Relaxed structures: amorphous As5Te60Se35

A learned potential made each cell by melting and quenching, and DFT then relaxed it at 0 K.

A cell of the glass, with its volume free (As4Se35Te60), relaxed in r2SCAN+rVV10:
99
Lattice="15.0143 0 0 0 15.0143 0 0 0 15.0143" pbc="T T T"
As 11.606 13.506 0.099
Se 4.946 1.122 0.422
Se 6.287 7.165 0.44
Te 3.69 4.132 0.472
Te 7.124 14.656 0.481
Te 14.063 8.339 0.653
Te 1.289 0.403 0.984
Te 2.795 11.114 1.247
Se 9.714 12.577 1.228
Se 10.117 7.745 1.271
Te 11.703 9.702 1.308
Te 2.567 6.481 1.427
Se 13.465 12.516 1.385
Se 13.877 4.996 2.03
Se 7.572 3.991 2.179
Te 13.597 1.055 2.436
Se 6.665 11.501 2.521
Te 5.25 2.659 2.562
Te 4.87 9.763 2.623
Te 10.789 1.562 3.074
Te 7.466 0.213 3.275
Se 0.379 3.695 3.29
Te 10.455 6.562 3.583
Te 13.149 6.773 3.741
Se 1.372 13.209 3.738
Te 10.626 13.129 3.781
Se 2.803 1.574 3.896
Te 1.908 5.727 4.051
Te 5.28 13.518 4.062
As 5.371 6.615 4.16
Se 7.371 7.711 4.642
Te 14.41 11.5 4.645
Te 10.119 10.502 4.742
Te 7.991 3.744 4.788
Te 0.601 0.294 5.094
Te 3.407 11.139 5.166
Se 5.57 4.366 5.281
Se 11.352 1.583 5.583
Te 4.225 0.609 5.87
Se 12.337 9.834 5.87
Se 3.938 7.484 6.034
Se 7.173 12.697 6.05
Te 14.093 3.204 6.13
Te 8.195 15.009 6.329
Te 11.41 14.127 6.546
Se 4.877 9.531 6.637
Te 14.185 13.328 6.802
As 10.451 5.325 6.961
Te 0.894 5.051 7.11
Te 7.226 7.205 7.296
Te 2.505 12.589 7.458
Se 9.687 7.561 7.623
Te 0.026 8.837 7.582
Te 8.9 11.152 7.755
Se 8.758 3.847 7.905
Te 2.81 3.288 8.107
Te 11.706 11.401 8.291
Te 6.136 14.74 8.347
Se 12.14 5.518 8.602
Te 12.901 2.987 8.749
Te 1.929 10.289 8.976
Se 13.963 0.248 9.245
Se 5.662 2.09 9.208
Se 4.99 5.323 9.483
Se 10.928 13.44 9.909
Se 6.996 6.562 10.167
Te 14.738 7.46 10.16
Se 1.095 0.352 10.295
Te 4.134 13.446 10.348
Te 8.68 4.614 10.429
Te 3.16 6.847 10.368
Se 5.671 11.326 10.432
Te 8.089 12.115 10.431
Te 15.005 11.838 10.516
Te 1.668 2.793 10.572
Se 10.368 1.893 11.135
Te 13.13 9.405 11.484
Te 6.592 2.01 11.578
Te 9.518 9.315 11.59
Te 12.782 13.633 11.628
Te 12.346 3.44 11.848
Te 4.679 0.11 12.496
Se 14.72 5.705 12.474
Se 11.364 7.682 12.455
Se 10.083 0.449 12.948
Te 2.159 6.133 12.925
Se 4.22 9.296 13.042
Se 11.469 12.01 13.24
Se 8.969 5.683 13.252
As 6.424 8.287 13.322
Te 14.988 9.879 13.596
Te 8.178 10.163 13.867
Te 4.263 11.628 14.025
Te 10.952 4.173 14.292
Te 6.638 4.934 14.262
Te 0.558 2.581 14.378
Te 12.953 1.735 14.734
Te 0.2 13.075 14.657
Te 8.984 1.909 14.83

A cell of the glass, with its volume free (As6Se35Te60), relaxed in r2SCAN+rVV10:
101
Lattice="15.0047 0 0 0 15.0047 0 0 0 15.0047" pbc="T T T"
Te 2.566 7.493 0.126
Te 0.177 14.269 0.097
Te 6.579 1.336 0.238
Te 11.363 10.711 0.33
Te 11.097 13.866 1.042
Se 5.359 10.937 1.134
Te 2.014 12.398 1.137
Te 5.232 5.126 1.223
Te 12.35 5.949 1.183
Te 10.984 1.685 1.517
As 5.574 13.279 1.524
Te 0.772 2.959 1.598
Se 9.151 8.295 1.707
Te 14.743 9.258 2.195
Se 14.19 11.698 2.221
Te 8.33 1.865 2.339
Se 9.926 6.213 2.271
Se 3.456 13.959 2.639
As 8.344 11.725 2.662
Se 1.478 6.316 3.436
Te 0.468 0.814 3.458
Te 13.129 4.565 3.453
Te 2.418 8.742 3.631
Te 10.548 12.841 3.63
Se 6.832 13.307 3.611
Te 6.285 5.366 3.766
As 14.259 6.703 4.417
Te 8.041 9.729 4.392
Se 12.362 0.706 4.598
Te 3.543 3.742 4.553
Te 3.917 11.629 4.899
Te 9.773 0.844 5.192
Te 5.822 2.221 5.235
Te 5.033 7.838 5.267
Se 9.754 3.371 5.503
Te 14.624 10.705 5.455
Se 11.712 9.307 5.584
Te 1.478 12.786 5.626
Te 1.509 2.13 5.678
Se 4.808 14.958 5.864
Se 8.67 6.874 6.072
Se 12.994 14.077 6.189
Te 11.254 6.957 6.518
Se 7.657 10.999 6.615
Se 14.443 6.038 6.727
Se 0.92 8.983 6.79
Se 4.62 10.07 6.804
Te 13.65 3.551 6.92
Te 3.694 5.934 6.924
Te 9.829 12.361 6.88
Se 11.528 10.606 7.589
Te 10.969 3.976 7.745
Te 7.782 5.528 8.06
As 4.505 0.192 8.299
Te 13.522 0.366 8.438
Te 7.538 2.038 8.508
Te 1.307 12.541 8.728
Se 2.143 15 8.713
Te 1.302 4.51 8.945
Te 14.534 9.638 8.928
Se 5.127 13.008 9.025
Te 3.939 7.803 9.104
Se 11.157 0.787 9.385
Te 5.38 3.702 9.422
Se 12.441 5.885 9.9
Te 7.491 13.675 9.889
Se 8.338 11.222 9.959
Te 7.051 7.596 10.08
Se 9.6 8.365 10.068
Se 12.464 12.55 10.061
Te 3.203 5.635 10.74
Se 0.57 8.327 10.826
Se 8.338 1.561 10.887
As 10.789 14.014 10.972
Se 14.772 1.157 11.111
As 10.618 6.54 11.269
Te 4.542 1.873 11.36
Te 9.01 4.136 11.392
Te 6.486 10.167 11.418
Te 0.82 3.364 11.516
Te 12.157 10.368 11.462
Te 0.715 12.786 11.587
Te 2.302 9.996 11.845
Te 13.878 5.514 12.321
Se 2.844 13.955 12.301
Se 6.334 13.359 12.486
Te 12.396 2.31 12.771
Te 4.22 7.998 12.974
Se 11.997 14.799 12.968
Se 11.804 7.521 13.09
Se 4.966 2.875 13.638
Te 9.19 10.863 13.647
Se 13.219 11.383 13.559
Te 10.009 3.29 13.834
Te 4.082 12.182 13.977
Te 8.236 13.575 14.203
Te 0.677 9.578 14.442
Te 7.72 8.007 14.464
Te 1.992 1.272 14.636
Te 0.448 5.405 14.765
Se 7.291 5.523 14.761

A cell of the glass, with its volume free (As4Se35Te60), relaxed in r2SCAN+rVV10:
99
Lattice="14.9191 0 0 0 14.9191 0 0 0 14.9191" pbc="T T T"
Te 2.775 1.533 0.187
Te 4.929 11.002 0.269
Te 9.797 12.609 0.407
Se 0.511 12.75 0.496
Te 12.265 7.033 0.719
Se 8.365 8.879 0.666
Se 13.815 1.193 0.826
Te 6.208 14.698 0.88
Se 5.285 3.88 1.133
Te 11.112 3.14 1.21
As 13.329 13.771 1.156
Se 9.428 14.899 1.69
Se 9.255 4.814 1.789
Te 3.991 7.667 1.788
Te 1.247 4.025 1.898
Se 6.152 5.963 1.89
Te 7.201 10.949 1.904
Te 1.429 9.223 2.35
Te 1.042 12.721 3.027
Te 14.695 6.883 3.089
Se 13.07 10.706 3.065
Te 14.881 1.944 3.22
Te 5.177 13.314 3.167
Te 2.687 14.91 3.2
Te 3.977 3.116 3.279
Se 6.291 1.873 3.899
Se 12.95 4.746 3.907
Te 7.094 8.362 3.938
Se 12.719 8.554 3.982
Te 9.482 9.689 4.31
Te 3.783 6.582 4.403
As 9.481 3.217 4.673
Se 11.223 1.641 4.8
Te 12.188 12.356 4.896
Se 3.951 11.042 5.044
Te 8.619 13.607 5.125
Te 10.932 5.477 5.287
Se 7.468 6.246 5.407
Te 1.497 7.743 5.418
Te 0.81 3.576 5.902
Se 3.083 2.422 6.125
Se 14.793 0.213 6.444
Te 6.506 1.655 6.426
Te 8.445 11.208 6.381
Te 14.481 12.589 6.467
As 5.051 12.432 6.601
Se 8.588 3.209 6.917
Te 10.76 14.525 6.911
Se 3.046 13.743 6.984
Te 12.405 3.443 7.134
Te 4.743 4.217 7.079
Te 2.651 9.896 7.346
Te 12.952 9.329 7.566
Te 13.751 6.657 7.809
Te 6.895 7.026 7.772
Se 9.308 8.018 7.754
Se 2.907 5.852 7.975
Te 13.188 0.958 8.399
Se 4.804 10.922 8.549
Se 11.105 12.506 8.539
Te 3.972 0.394 8.763
Se 10.901 4.186 9.1
Te 0.547 3.013 9.327
Te 1.966 8.406 9.752
Se 1.139 12.123 9.799
Se 8.094 1.636 10.003
Te 5.167 3.568 10.133
Te 12.181 6.224 10.11
Te 9.589 8.843 10.139
Se 7.946 10.767 10.052
Te 12.945 9.698 10.314
Te 5.189 13.21 10.301
Te 2.633 4.773 10.35
Te 9.631 13.104 10.638
Te 14.06 13.387 10.761
Te 10.39 0.964 10.888
Se 7.95 4.992 11.024
As 0.562 10.156 11.065
Se 7.165 7.211 11.267
Se 4.419 9.472 11.616
Se 14.541 2.443 11.703
Te 6.396 0.517 11.76
Se 14.701 6.253 12.401
Te 0.52 0.189 12.47
Te 10.156 4.889 12.499
Te 4.758 7.057 12.514
Te 6.291 10.936 12.715
Te 5.368 3.91 12.993
Se 2.868 3.237 13.119
Se 8.001 14.013 13.083
Te 9.69 9.801 13.592
Te 12.017 13.396 13.834
Te 13.11 4.899 13.97
Te 1.761 6.669 14.019
Te 12.42 9.404 14.303
Se 4.14 14.421 14.275
Te 8.44 5.881 14.502
Te 1.196 9.365 14.495
Se 9.672 1.492 14.793

A cell of the glass, with its volume free (As6Se35Te60), relaxed in r2SCAN+rVV10:
101
Lattice="15.1224 0 0 0 15.1224 0 0 0 15.1224" pbc="T T T"
Te 8.891 4.415 0.332
Se 1.595 13.437 0.362
Se 9.003 8.692 0.544
Te 3.869 10.673 0.46
Te 11.532 13.416 0.64
Te 1.663 6.114 0.796
Se 0.23 9.359 0.881
Te 5.215 8.333 0.952
Te 1.735 3.308 1.086
Te 5.648 12.752 1.223
Te 9.338 11.044 1.515
Te 0.175 0.067 1.611
Te 7.262 0.48 1.976
Te 5.003 4.183 2.331
Te 13.424 4.867 2.494
Se 14.232 8.066 2.522
Te 3.382 7.083 2.737
Te 13.948 12.013 2.961
Se 10.431 2.677 3.074
Te 7.275 5.593 3.1
Te 3.343 14.368 3.233
Se 5.584 1.875 3.364
Te 11.555 13.702 3.426
Se 14.218 2.666 3.472
Te 12.429 9.677 3.547
As 7.305 9.036 3.585
Se 2.561 12.018 3.605
Te 9.287 0.574 3.882
Te 10.38 7.221 4.006
Se 6.043 10.985 4.274
Te 1.318 5.544 4.837
Se 6.153 7.289 4.791
As 0.537 12.191 5.026
Se 9.247 9.209 5.121
Te 12.317 2.456 5.222
Se 2.27 3.196 5.345
Se 0.066 14.497 5.281
Te 4.681 14.721 5.7
Se 2.713 9.123 6.133
Te 11.54 5.686 6.297
Se 5.812 4.465 6.485
Te 5.074 10.236 6.559
Te 7.586 2.675 6.661
Se 10.881 13.668 6.812
Te 3.116 6.638 6.978
Se 14.204 2.625 7.237
Te 3.255 12.844 7.18
Te 13.979 10.671 7.286
Te 3.615 3.55 7.478
Te 1.385 15.062 7.548
Se 7.336 12.661 7.648
Te 10.888 0.905 7.795
Se 14.479 6.669 8.275
Te 10.79 7.36 8.344
Te 8.194 6.422 8.445
Se 10.142 10.551 8.367
Te 13.192 4.438 8.642
Te 1.251 10.473 8.71
As 9.488 12.857 8.807
Te 8.713 3.689 9.024
Se 5.014 7.145 8.995
Te 14.199 13.961 9.049
Se 8.751 0.617 9.119
As 1.388 6.782 9.582
Te 4.948 9.565 9.701
Te 12.318 10.806 9.659
Te 5.947 13.052 9.795
Se 1.391 4.43 10.032
Te 5.338 1.286 10.206
Te 2.146 1.067 10.444
Te 0.359 12.165 10.806
Te 14.468 0.914 10.86
Se 5.173 3.763 10.936
Te 8.177 12.314 11.466
Te 7.962 9.303 11.572
Se 11.693 14.285 11.635
Te 7.705 6.228 11.742
Te 9.779 0.805 11.845
As 2.946 4.185 11.919
Se 9.895 4.873 11.885
Se 12.67 3.655 12.113
As 12.087 5.983 12.144
Se 13.719 8.897 12.301
Se 3.572 6.436 12.382
Te 0.964 7.437 12.448
Se 1.859 9.909 12.482
Te 4.396 9.931 12.502
Te 10.992 11.863 12.587
Te 5.88 0.024 12.678
Te 2.067 14.672 13.25
Te 10.114 8.953 13.353
Te 7.495 2.467 13.914
Te 0.141 3.435 13.947
Se 3.992 1.061 14.046
Se 7.296 6.09 14.418
Te 13.629 10.363 14.414
Se 9.232 0.663 14.472
Se 12.447 6.357 14.529
Te 13.277 0.362 14.909
Te 12.636 3.826 15.03
Se 7.745 12.174 14.988

A cell of the glass, with its volume free (As4Se35Te60), relaxed in r2SCAN+rVV10:
99
Lattice="14.955 0 0 0 14.955 0 0 0 14.955" pbc="T T T"
Te 7.789 5.483 0.186
Se 14.235 10.828 0.167
Se 3.25 10.66 0.747
As 5.321 9.414 0.775
Te 10.398 5.074 0.96
Te 4.56 3.828 1.084
Te 5.973 0.886 1.212
Se 9.024 11.888 1.2
Te 13.739 2.374 1.266
Se 10.36 0.516 1.352
Se 14.144 5.015 1.377
Se 12.004 8.268 1.466
Te 12.896 14.208 1.465
Se 2.592 7.157 1.583
As 14.325 8.946 1.705
Te 0.759 13.848 2.222
Te 1.323 1.617 2.397
Te 8.648 14.105 2.55
Se 7.645 3.018 2.556
Te 8.854 7.998 2.812
Te 3.653 12.223 2.819
Te 11.524 11.08 2.88
Te 3.381 5.219 3.197
Se 4.628 0.442 3.471
Se 6.521 7.312 3.492
Te 6.353 11.482 3.514
Se 14.49 5.724 3.55
Se 13.9 10.176 3.761
Te 11.2 2.552 4.104
Se 11.697 13.258 4.253
Te 12.035 6.415 4.362
Te 9.288 10.033 4.742
Te 4.414 2.604 4.864
Te 7.154 3.1 5.019
Te 13.41 1.239 5.249
Se 3.137 7.641 5.528
Se 2.41 9.894 5.717
Te 5.192 12.718 5.724
Te 7.032 6.267 5.885
Te 8.558 0.091 6.039
Se 12.337 8.208 6.132
Te 0.174 3.234 6.163
Te 10.671 4.228 6.194
Se 7.215 8.896 6.448
Te 11.86 12.201 6.769
Te 0.054 12.264 6.773
Se 4.151 10.778 7.054
Te 1.686 6.364 7.239
Te 9.024 12.588 7.207
Se 11.142 7.081 7.89
Te 3.496 0.191 8.033
Te 12.405 0.432 8.139
Te 9.44 2.239 8.063
Te 6.581 2.814 8.347
Te 0.146 14.63 8.331
Te 3.479 3.13 8.559
Te 14.176 4.066 8.588
Te 8.438 9.126 8.72
Te 6.094 14.571 8.773
Te 7.119 5.603 8.924
Se 3.307 5.92 9.139
Te 1.225 10.766 9.225
Se 12.422 11.374 9.366
Se 6.608 10.565 9.768
Te 9.587 4.749 9.881
Te 12.759 7.635 9.904
Te 4.797 8.626 9.873
Se 9.923 14.208 10.435
Te 0.03 2.067 10.513
Se 11.942 0.434 10.75
Te 10.386 11.557 10.844
Te 14.76 12.261 11.057
Se 5.24 14.469 11.205
Te 3.483 2.581 11.343
Se 10.854 8.546 11.28
Te 2.991 9.867 11.427
Te 8.073 2.256 11.896
Se 14.686 8.714 12.084
Se 11.82 4.545 12.29
Te 14.422 4.554 12.315
As 7.132 13.517 12.365
Te 5.866 3.726 12.456
Te 2.524 5.103 12.453
Te 1.952 13.111 12.685
Se 8.132 6.826 12.993
As 12.958 10.1 13.217
Te 0.439 0.396 13.285
Se 6.152 9.862 13.444
Te 12.833 14.088 13.573
Se 7.988 0.404 13.683
Se 8.397 9.073 13.696
Te 0.23 6.93 13.857
Te 10.273 12.205 13.868
Se 11.593 8.24 14.011
Te 11.084 3.025 14.218
Te 5.441 12.704 14.229
Se 4.123 14.915 14.561
Te 2.214 3.28 14.7
Se 4.275 7.381 14.943

A cell of the glass, with its volume free (As6Se35Te60), relaxed in r2SCAN+rVV10:
101
Lattice="15.0652 0 0 0 15.0652 0 0 0 15.0652" pbc="T T T"
Te 15.06 5.239 0.335
Se 8.091 6.091 0.273
Te 12.326 11.999 0.507
Se 5.146 1.022 0.554
Se 2.093 6.64 0.839
Se 1.791 13.463 0.897
Se 9.062 9.762 1.014
As 12.331 0.158 1.435
Te 4.514 10.094 1.413
As 3.659 2.79 1.486
Te 1.004 8.809 1.586
Te 13.081 2.683 1.675
Te 9.78 12.154 1.731
Te 5.892 12.387 1.693
As 8.636 1.842 2.245
Se 12.5 8.504 2.322
Se 6.534 0.468 2.391
Se 2.049 1.382 2.602
As 10.066 8.415 2.703
Se 10.18 0.028 2.79
Se 13.583 14.118 3.105
Se 5.228 5.691 3.209
Se 5.868 8.699 3.199
Se 13.495 10.441 3.175
Se 4.919 3.33 3.471
Te 0.734 3.399 3.631
Te 7.849 5.673 3.591
Te 4.133 13.556 3.723
Te 11.041 5.153 3.767
Se 2.305 11.91 3.95
Se 14.362 6.003 4.234
As 11.345 2.693 4.833
Te 9.566 9.908 4.813
Te 1.211 7.655 4.853
Te 5.777 10.235 5.226
Te 14.492 9.73 5.48
Se 9.094 2.242 5.575
Te 2.681 4.047 5.655
Te 12.217 6.652 5.695
Se 12.035 12.326 5.769
Te 12.727 14.836 5.84
Te 3.132 10.246 5.876
Te 6.054 0.76 6.059
Te 0.646 14.964 6.142
Te 7.464 4.313 6.161
Te 9.068 7.54 6.237
Se 5.127 6.083 6.469
Se 7.383 13.726 6.587
Se 12.708 3.086 6.732
Te 3.626 14.701 7.006
Se 1.183 4.676 7.654
As 10.83 11.848 7.853
Te 1.64 7.316 8.046
Te 0.516 1.732 8.257
Se 11.908 9.709 8.275
Te 6.518 2.64 8.617
Se 10.07 8.33 8.632
Te 7.136 9.955 8.588
Te 12.092 0.179 8.73
Te 4.972 7.221 8.677
Te 9.111 1.236 8.777
Te 0.759 10.684 8.953
Se 5.298 11.682 8.974
Te 11.367 3.886 9.081
Te 6.967 13.673 9.19
Te 3.086 1.17 9.309
Se 12.346 12.812 9.44
Se 7.351 6.636 9.673
Te 13.373 5.51 9.937
Te 2.047 12.751 10.236
Te 3.829 4.808 10.53
Te 6.823 4.452 10.941
Te 1.578 7.165 10.933
Te 14.688 9.195 10.945
Se 0.102 14.253 10.906
Te 8.444 10.2 11.026
Se 14.971 3.807 11.147
Te 9.117 1.275 11.508
Se 5.401 1.322 11.787
Te 9.809 4.117 11.75
Te 4.22 9.083 11.912
Te 10.509 7.055 11.992
Te 13.452 2.087 12.208
Te 5.831 13.717 12.307
Te 10.225 13.43 12.452
Te 6.395 10.762 12.818
Te 3.163 1.643 12.983
Se 14.28 13.517 12.996
Te 7.668 7.213 13.104
Te 11.358 10.927 13.24
Te 3.568 4.477 13.263
Se 14.201 6.72 13.497
Se 4.828 7.303 13.628
Te 12.026 3.305 14.224
Te 2.523 11.755 14.249
Te 8.037 13.461 14.163
Te 11.92 7.696 14.256
Se 0.658 10.001 14.414
Te 0.189 0.053 14.703
Se 8.807 2.131 14.954
Te 6.902 3.803 14.975
